Relaxed structures: Fm-3m Co2MnSn(111) on P63/mmc GaSe(0001)

3 cells of Co2MnSn(111) on 4 of GaSe(0001), with [11-2] along [11-20]; the film is strained by +3.4% and +3.4% in the plane and −3.7% along its normal. The learned potential PET-MAD placed the film on the substrate, for up to three pairs of terminations. DFT then relaxed up to 6 Å on each side of the interface, with the rest of the substrate held and the rest of the film rigid, and the same atoms of each slab alone.

The interface (24 Co, 24 Ga, 12 Mn, 24 Se and 12 Sn atoms), relaxed in r2SCAN+rVV10:
96
Lattice="7.515 0 0 -3.7575 6.5082 0 0 0 50.4" pbc="T T F"
Se -0.001 2.173 7.659
Se 3.756 2.173 7.659
Se -1.88 5.427 7.659
Se 1.878 5.427 7.659
Ga 1.877 1.087 8.822
Ga 5.634 1.087 8.822
Ga -0.002 4.341 8.822
Ga 3.755 4.341 8.822
Ga 1.88 1.084 11.263
Ga 5.637 1.084 11.263
Ga 0.001 4.339 11.263
Ga 3.759 4.339 11.263
Se 0 2.169 12.425
Se 3.758 2.169 12.425
Se -1.879 5.423 12.425
Se 1.879 5.423 12.425
Se 1.879 1.085 15.684
Se 5.636 1.085 15.684
Se 0 4.339 15.684
Se 3.757 4.339 15.684
Ga 0 2.169 16.844
Ga 3.758 2.169 16.844
Ga -1.879 5.423 16.844
Ga 1.879 5.423 16.844
Ga 0 2.169 19.277
Ga 3.758 2.169 19.277
Ga -1.879 5.423 19.277
Ga 1.879 5.423 19.277
Se 1.879 1.085 20.436
Se 5.636 1.085 20.436
Se 0 4.339 20.436
Se 3.757 4.339 20.436
Se 0 2.169 23.696
Se 3.758 2.169 23.696
Se -1.879 5.423 23.696
Se 1.879 5.423 23.696
Ga 1.879 1.087 24.838
Ga 5.625 1.074 24.853
Ga 0.013 4.336 24.857
Ga 3.758 4.356 24.86
Ga 5.638 1.04 27.299
Ga 1.901 1.101 27.271
Ga 0.074 4.377 27.306
Ga 3.758 4.391 27.312
Se -0.021 2.142 28.46
Se 3.757 2.233 28.464
Se -1.796 5.452 28.48
Se 1.916 5.433 28.672
Co -0.564 1.025 30.5
Co 2.977 3.112 30.517
Co -0.572 5.484 30.538
Mn 5.544 3.145 31.336
Mn 1.978 5.372 31.354
Mn 1.824 1 31.451
Co 4.342 0.909 31.984
Co 0.641 3.265 31.957
Co 4.372 5.351 32.024
Sn 6.863 1.033 32.997
Sn 3.125 3.172 33.009
Sn -0.67 5.322 33.035
Co 5.609 3.171 33.829
Co 1.862 5.35 33.824
Co 1.856 1.007 33.86
Mn 0.608 3.187 34.65
Mn 4.366 1.003 34.654
Mn 4.355 5.346 34.658
Co 6.869 1.013 35.519
Co 3.108 3.178 35.526
Co -0.645 5.352 35.541
Sn 1.857 1.01 36.383
Sn 5.615 3.18 36.383
Sn 1.857 5.349 36.383
Co 4.362 1.01 37.207
Co 0.605 3.18 37.207
Co 4.362 5.349 37.207
Mn 6.867 1.01 38.032
Mn 3.11 3.18 38.032
Mn -0.648 5.349 38.032
Co 1.857 1.01 38.857
Co 5.615 3.18 38.857
Co 1.857 5.349 38.857
Sn 4.362 1.01 39.682
Sn 0.605 3.18 39.682
Sn 4.362 5.349 39.682
Co 6.867 1.01 40.507
Co 3.11 3.18 40.507
Co -0.648 5.349 40.507
Mn 1.857 1.01 41.332
Mn 5.615 3.18 41.332
Mn 1.857 5.349 41.332
Co 4.362 1.01 42.157
Co 0.605 3.18 42.157
Co 4.362 5.349 42.157
Sn 6.867 1.01 42.981
Sn 3.11 3.18 42.981
Sn -0.648 5.349 42.981

The strained slab of Fm-3m Co2MnSn(111) alone (24 Co, 12 Mn and 12 Sn atoms), relaxed in r2SCAN+rVV10:
48
Lattice="7.515 0 0 -3.7575 6.5082 0 0 0 25.6" pbc="T T F"
Co -0.61 1.099 6.526
Co 3.147 3.268 6.526
Co -0.61 5.437 6.527
Mn 1.893 1.085 7.376
Mn -1.865 3.254 7.376
Mn 1.893 5.424 7.376
Co 4.403 1.084 7.95
Co 0.646 3.254 7.95
Co -3.112 5.423 7.95
Sn -0.609 1.076 9.038
Sn 3.148 3.245 9.038
Sn -0.609 5.414 9.038
Co 1.891 1.07 9.832
Co -1.867 3.24 9.832
Co 1.891 5.409 9.832
Mn 4.396 1.071 10.658
Mn 0.639 3.241 10.658
Mn -3.119 5.41 10.658
Co -0.612 1.073 11.544
Co 3.145 3.243 11.544
Co -0.612 5.412 11.544
Sn 1.893 1.073 12.388
Sn -1.865 3.242 12.388
Sn 1.893 5.412 12.388
Co 4.398 1.073 13.212
Co 0.64 3.242 13.212
Co -3.117 5.412 13.212
Mn -0.612 1.073 14.037
Mn 3.145 3.242 14.037
Mn -0.612 5.412 14.037
Co 1.893 1.073 14.862
Co -1.865 3.242 14.862
Co 1.893 5.412 14.862
Sn 4.398 1.073 15.687
Sn 0.64 3.242 15.687
Sn -3.117 5.412 15.687
Co -0.612 1.073 16.512
Co 3.145 3.242 16.512
Co -0.612 5.412 16.512
Mn 1.893 1.073 17.337
Mn -1.865 3.242 17.337
Mn 1.893 5.412 17.337
Co 4.398 1.073 18.162
Co 0.64 3.242 18.162
Co -3.117 5.412 18.162
Sn -0.612 1.073 18.987
Sn 3.145 3.242 18.987
Sn -0.612 5.412 18.987

The interface (24 Co, 24 Ga, 12 Mn, 24 Se and 12 Sn atoms), relaxed in r2SCAN+rVV10:
96
Lattice="7.515 0 0 -3.7575 6.5082 0 0 0 50.4" pbc="T T F"
Se -0.001 2.173 7.054
Se 3.756 2.173 7.054
Se -1.88 5.427 7.054
Se 1.878 5.427 7.054
Ga 1.877 1.087 8.217
Ga 5.634 1.087 8.217
Ga -0.002 4.341 8.217
Ga 3.755 4.341 8.217
Ga 1.88 1.084 10.658
Ga 5.637 1.084 10.658
Ga 0.001 4.339 10.658
Ga 3.759 4.339 10.658
Se 0 2.169 11.82
Se 3.758 2.169 11.82
Se -1.879 5.423 11.82
Se 1.879 5.423 11.82
Se 1.879 1.085 15.079
Se 5.636 1.085 15.079
Se 0 4.339 15.079
Se 3.757 4.339 15.079
Ga 0 2.169 16.239
Ga 3.758 2.169 16.239
Ga -1.879 5.423 16.239
Ga 1.879 5.423 16.239
Ga 0 2.169 18.672
Ga 3.758 2.169 18.672
Ga -1.879 5.423 18.672
Ga 1.879 5.423 18.672
Se 1.879 1.085 19.831
Se 5.636 1.085 19.831
Se 0 4.339 19.831
Se 3.757 4.339 19.831
Se 0 2.169 23.091
Se 3.758 2.169 23.091
Se -1.879 5.423 23.091
Se 1.879 5.423 23.091
Ga 1.877 1.085 24.244
Ga 5.637 1.086 24.245
Ga 0.003 4.337 24.245
Ga 3.757 4.338 24.245
Ga 1.874 1.089 26.677
Ga 5.635 1.092 26.68
Ga 0.017 4.33 26.679
Ga 3.748 4.334 26.678
Se 3.751 2.168 27.844
Se -1.874 5.417 27.819
Se 1.884 5.431 27.845
Se 0 2.167 27.85
Sn 5.194 1.732 31.191
Sn 1.57 3.952 31.186
Sn -2.246 6.061 31.192
Co 0.249 1.752 31.948
Co 4.034 3.928 32.026
Co 0.237 6.067 32.011
Mn 2.759 1.749 32.9
Mn -0.997 3.918 32.921
Mn 2.76 6.09 32.904
Co 5.264 1.754 33.745
Co 1.512 3.925 33.743
Co -2.246 6.088 33.756
Sn 0.259 1.752 34.579
Sn 4.014 3.924 34.596
Sn 0.256 6.092 34.593
Co 2.758 1.755 35.408
Co -0.99 3.918 35.413
Co 2.764 6.1 35.409
Mn 5.269 1.757 36.283
Mn 1.512 3.926 36.282
Mn -2.247 6.098 36.285
Co 0.259 1.759 37.14
Co 4.016 3.928 37.14
Co 0.259 6.098 37.14
Sn 2.764 1.759 37.965
Sn -0.994 3.928 37.965
Sn 2.764 6.098 37.965
Co 5.269 1.759 38.79
Co 1.511 3.928 38.79
Co -2.246 6.098 38.79
Mn 0.259 1.759 39.615
Mn 4.016 3.928 39.615
Mn 0.259 6.098 39.615
Co 2.764 1.759 40.44
Co -0.994 3.928 40.44
Co 2.764 6.098 40.44
Sn 5.269 1.759 41.265
Sn 1.511 3.928 41.265
Sn -2.246 6.098 41.265
Co 0.259 1.759 42.09
Co 4.016 3.928 42.09
Co 0.259 6.098 42.09
Mn 2.764 1.759 42.914
Mn -0.994 3.928 42.914
Mn 2.764 6.098 42.914
Co 5.269 1.759 43.739
Co 1.511 3.928 43.739
Co -2.246 6.098 43.739

The strained slab of Fm-3m Co2MnSn(111) alone (24 Co, 12 Mn and 12 Sn atoms), relaxed in r2SCAN+rVV10:
48
Lattice="7.515 0 0 -3.7575 6.5082 0 0 0 25.6" pbc="T T F"
Sn 5.26 1.749 6.431
Sn 1.502 3.919 6.431
Sn -2.255 6.088 6.431
Co 0.251 1.75 7.243
Co 4.008 3.92 7.243
Co 0.251 6.089 7.243
Mn 2.757 1.751 8.166
Mn -1 3.92 8.166
Mn 2.757 6.09 8.166
Co 5.265 1.753 8.994
Co 1.507 3.923 8.994
Co -2.25 6.092 8.994
Sn 0.254 1.754 9.836
Sn 4.011 3.923 9.836
Sn 0.254 6.093 9.836
Co 2.759 1.755 10.656
Co -0.999 3.925 10.656
Co 2.759 6.094 10.656
Mn 5.265 1.758 11.533
Mn 1.508 3.928 11.533
Mn -2.25 6.097 11.533
Co 0.256 1.759 12.388
Co 4.013 3.928 12.388
Co 0.256 6.097 12.388
Sn 2.761 1.759 13.212
Sn -0.997 3.928 13.212
Sn 2.761 6.097 13.212
Co 5.266 1.759 14.037
Co 1.508 3.928 14.037
Co -2.249 6.097 14.037
Mn 0.256 1.759 14.862
Mn 4.013 3.928 14.862
Mn 0.256 6.097 14.862
Co 2.761 1.759 15.687
Co -0.997 3.928 15.687
Co 2.761 6.097 15.687
Sn 5.266 1.759 16.512
Sn 1.508 3.928 16.512
Sn -2.249 6.097 16.512
Co 0.256 1.759 17.337
Co 4.013 3.928 17.337
Co 0.256 6.097 17.337
Mn 2.761 1.759 18.162
Mn -0.997 3.928 18.162
Mn 2.761 6.097 18.162
Co 5.266 1.759 18.987
Co 1.508 3.928 18.987
Co -2.249 6.097 18.987
